Relaxed structures: Pm-3m TmTl(100) on P-42m AgIn5Se8(001)

9 cells of TmTl(100) on 4 of AgIn5Se8(001), with [001] along [010]; the film is strained by +4.5% and +4.5% in the plane and −7.3% along its normal. The learned potential PET-MAD placed the film on the substrate, for up to three pairs of terminations. DFT then relaxed up to 6 Å on each side of the interface, with the rest of the substrate held and the rest of the film rigid, and the same atoms of each slab alone.

The interface (8 Ag, 40 In, 64 Se, 36 Tl and 36 Tm atoms), relaxed in r2SCAN+rVV10:
184
Lattice="0 11.6184 0 -11.6184 0 0 0 0 50.4" pbc="T T F"
Ag -0.003 0.003 7.38
Ag -0.003 5.813 7.38
Se -7.252 1.457 7.518
Se -4.375 4.37 7.512
Se -7.252 7.266 7.518
Se -4.375 10.179 7.512
Se -1.731 1.735 7.577
Se -9.887 4.085 7.576
Se -1.731 7.544 7.577
Se -9.887 9.894 7.576
In -5.807 2.91 9.019
In -5.807 8.72 9.019
In -8.605 0.021 9.075
In -11.617 2.909 9.121
In -8.605 5.831 9.075
In -3.013 5.795 9.072
In -11.617 8.718 9.121
In -3.013 11.604 9.072
Se -10.284 1.287 10.751
Se -4.516 1.35 10.772
Se -7.105 4.465 10.774
Se -1.339 4.527 10.75
Se -10.284 7.096 10.751
Se -4.516 7.16 10.772
Se -7.105 10.274 10.774
Se -1.339 10.336 10.75
In -8.714 2.905 12.084
In -2.905 2.905 12.084
In -8.714 8.714 12.084
In -2.905 8.714 12.084
Se -7.115 1.306 13.391
Se -1.306 1.306 13.391
Se -10.313 4.504 13.391
Se -4.504 4.504 13.391
Se -7.115 7.115 13.391
Se -1.306 7.115 13.391
Se -10.313 10.313 13.391
Se -4.504 10.313 13.391
In -8.714 0 15.072
In -2.905 0 15.072
In -5.809 2.905 15.072
In 0 2.905 15.072
In -8.714 5.809 15.072
In -2.905 5.809 15.072
In -5.809 8.714 15.072
In 0 8.714 15.072
Se -10.017 1.601 16.587
Se -4.208 1.601 16.587
Se -7.41 4.208 16.587
Se -1.601 4.208 16.587
Se -10.017 7.41 16.587
Se -4.208 7.41 16.587
Se -7.41 10.017 16.587
Se -1.601 10.017 16.587
Ag -5.809 0 17.95
Ag 0 0 17.95
Ag -5.809 5.809 17.95
Ag 0 5.809 17.95
Se -7.41 1.601 19.314
Se -1.601 1.601 19.314
Se -10.017 4.208 19.314
Se -4.208 4.208 19.314
Se -7.41 7.41 19.314
Se -1.601 7.41 19.314
Se -10.017 10.017 19.314
Se -4.208 10.017 19.314
In -8.714 0 20.829
In -2.905 0 20.829
In -5.809 2.905 20.829
In 0 2.905 20.829
In -8.714 5.809 20.829
In -2.905 5.809 20.829
In -5.809 8.714 20.829
In 0 8.714 20.829
Se -10.313 1.306 22.51
Se -4.504 1.306 22.51
Se -7.115 4.504 22.51
Se -1.306 4.504 22.51
Se -10.313 7.115 22.51
Se -4.504 7.115 22.51
Se -7.115 10.313 22.51
Se -1.306 10.313 22.51
In -8.714 2.905 23.817
In -2.905 2.905 23.817
In -8.714 8.714 23.817
In -2.905 8.714 23.817
Se -1.26 1.255 24.898
Se -10.216 4.593 25.041
Se -4.493 10.36 25.034
Se -7.311 1.279 25.324
Se -4.454 4.351 25.296
Se -7.332 7.076 25.387
Se -1.497 7.244 25.474
Se -9.969 9.853 25.986
In -0.063 3.026 26.646
In -5.552 8.541 26.572
In -9.617 0.874 26.719
In -0.945 9.527 26.693
In -2.787 0.186 26.793
In -5.678 2.639 26.96
In -2.385 4.898 27.028
In -9.624 6.495 26.968
Se -4.657 6.716 28.364
Se -4.972 10.175 28.613
Ag -4.27 1.209 28.905
Ag -4.295 4.115 29.112
Se -8.237 4.512 29.346
Se -0.6 8.409 29.306
Se -8.349 0.615 29.367
Se -0.386 0.634 29.503
Se -8.248 8.437 29.451
Se -0.328 4.496 29.629
Tm -2.544 10.451 29.975
Tm -2.444 6.333 30.14
Tm -10.166 6.508 30.23
Tm -6.482 2.569 30.417
Tm -6.442 6.45 30.376
Tm -10.255 10.271 30.415
Tm -10.106 2.593 30.456
Tm -2.198 2.567 30.457
Tm -6.597 10.385 30.654
Tl -4.328 0.679 32.059
Tl -4.38 4.518 32.124
Tl -4.334 8.417 32.12
Tl -0.595 8.345 32.473
Tl -0.521 0.632 32.575
Tl -8.331 0.691 32.626
Tl -8.289 4.569 32.56
Tl -0.568 4.571 32.579
Tl -8.249 8.369 32.616
Tm -6.238 2.583 34.002
Tm -6.256 6.437 34.037
Tm -2.568 6.464 34.012
Tm -2.55 10.352 33.97
Tm -10.236 2.636 34.121
Tm -2.569 2.575 34.061
Tm -10.228 6.488 34.078
Tm -10.239 10.295 34.06
Tm -6.261 10.374 34.106
Tl -8.288 0.657 35.897
Tl -4.415 0.657 35.897
Tl -0.542 0.657 35.897
Tl -8.288 4.53 35.897
Tl -4.415 4.53 35.897
Tl -0.542 4.53 35.897
Tl -8.288 8.403 35.897
Tl -4.415 8.403 35.897
Tl -0.542 8.403 35.897
Tm -10.224 2.594 37.614
Tm -6.352 2.594 37.614
Tm -2.479 2.594 37.614
Tm -10.224 6.466 37.614
Tm -6.352 6.466 37.614
Tm -2.479 6.466 37.614
Tm -10.224 10.339 37.614
Tm -6.352 10.339 37.614
Tm -2.479 10.339 37.614
Tl -8.282 0.658 39.454
Tl -4.41 0.658 39.454
Tl -0.537 0.658 39.454
Tl -8.282 4.531 39.454
Tl -4.41 4.531 39.454
Tl -0.537 4.531 39.454
Tl -8.282 8.404 39.454
Tl -4.41 8.404 39.454
Tl -0.537 8.404 39.454
Tm -10.226 2.591 41.242
Tm -6.354 2.591 41.242
Tm -2.481 2.591 41.242
Tm -10.226 6.464 41.242
Tm -6.354 6.464 41.242
Tm -2.481 6.464 41.242
Tm -10.226 10.337 41.242
Tm -6.354 10.337 41.242
Tm -2.481 10.337 41.242
Tl -8.29 0.651 42.863
Tl -4.417 0.651 42.863
Tl -0.544 0.651 42.863
Tl -8.29 4.524 42.863
Tl -4.417 4.524 42.863
Tl -0.544 4.524 42.863
Tl -8.29 8.396 42.863
Tl -4.417 8.396 42.863
Tl -0.544 8.396 42.863

The strained slab of Pm-3m TmTl(100) alone (36 Tl and 36 Tm atoms), relaxed in r2SCAN+rVV10:
72
Lattice="0 11.6184 0 -11.6184 0 0 0 0 25.6" pbc="T T F"
Tm -10.173 2.527 6.865
Tm -6.301 2.527 6.865
Tm -2.428 2.527 6.865
Tm -10.173 6.4 6.865
Tm -6.301 6.4 6.865
Tm -2.428 6.4 6.865
Tm -10.173 10.273 6.865
Tm -6.301 10.273 6.865
Tm -2.428 10.273 6.865
Tl -8.237 0.591 8.344
Tl -4.364 0.591 8.344
Tl -0.491 0.591 8.344
Tl -8.237 4.464 8.344
Tl -4.364 4.464 8.344
Tl -0.491 4.464 8.344
Tl -8.237 8.337 8.344
Tl -4.364 8.337 8.344
Tl -0.491 8.337 8.344
Tm -10.173 2.527 10.227
Tm -6.301 2.527 10.227
Tm -2.428 2.527 10.227
Tm -10.173 6.399 10.227
Tm -6.301 6.399 10.227
Tm -2.428 6.399 10.227
Tm -10.173 10.272 10.227
Tm -6.301 10.272 10.227
Tm -2.428 10.272 10.227
Tl -8.236 0.591 11.936
Tl -4.363 0.591 11.936
Tl -0.49 0.591 11.936
Tl -8.236 4.463 11.936
Tl -4.363 4.463 11.936
Tl -0.49 4.463 11.936
Tl -8.236 8.336 11.936
Tl -4.363 8.336 11.936
Tl -0.49 8.336 11.936
Tm -10.172 2.527 13.654
Tm -6.3 2.527 13.654
Tm -2.427 2.527 13.654
Tm -10.172 6.4 13.654
Tm -6.3 6.4 13.654
Tm -2.427 6.4 13.654
Tm -10.172 10.273 13.654
Tm -6.3 10.273 13.654
Tm -2.427 10.273 13.654
Tl -8.23 0.592 15.494
Tl -4.357 0.592 15.494
Tl -0.485 0.592 15.494
Tl -8.23 4.464 15.494
Tl -4.357 4.464 15.494
Tl -0.485 4.464 15.494
Tl -8.23 8.337 15.494
Tl -4.357 8.337 15.494
Tl -0.485 8.337 15.494
Tm -10.175 2.525 17.281
Tm -6.302 2.525 17.281
Tm -2.429 2.525 17.281
Tm -10.175 6.397 17.281
Tm -6.302 6.397 17.281
Tm -2.429 6.397 17.281
Tm -10.175 10.27 17.281
Tm -6.302 10.27 17.281
Tm -2.429 10.27 17.281
Tl -8.238 0.584 18.903
Tl -4.365 0.584 18.903
Tl -0.492 0.584 18.903
Tl -8.238 4.457 18.903
Tl -4.365 4.457 18.903
Tl -0.492 4.457 18.903
Tl -8.238 8.33 18.903
Tl -4.365 8.33 18.903
Tl -0.492 8.33 18.903
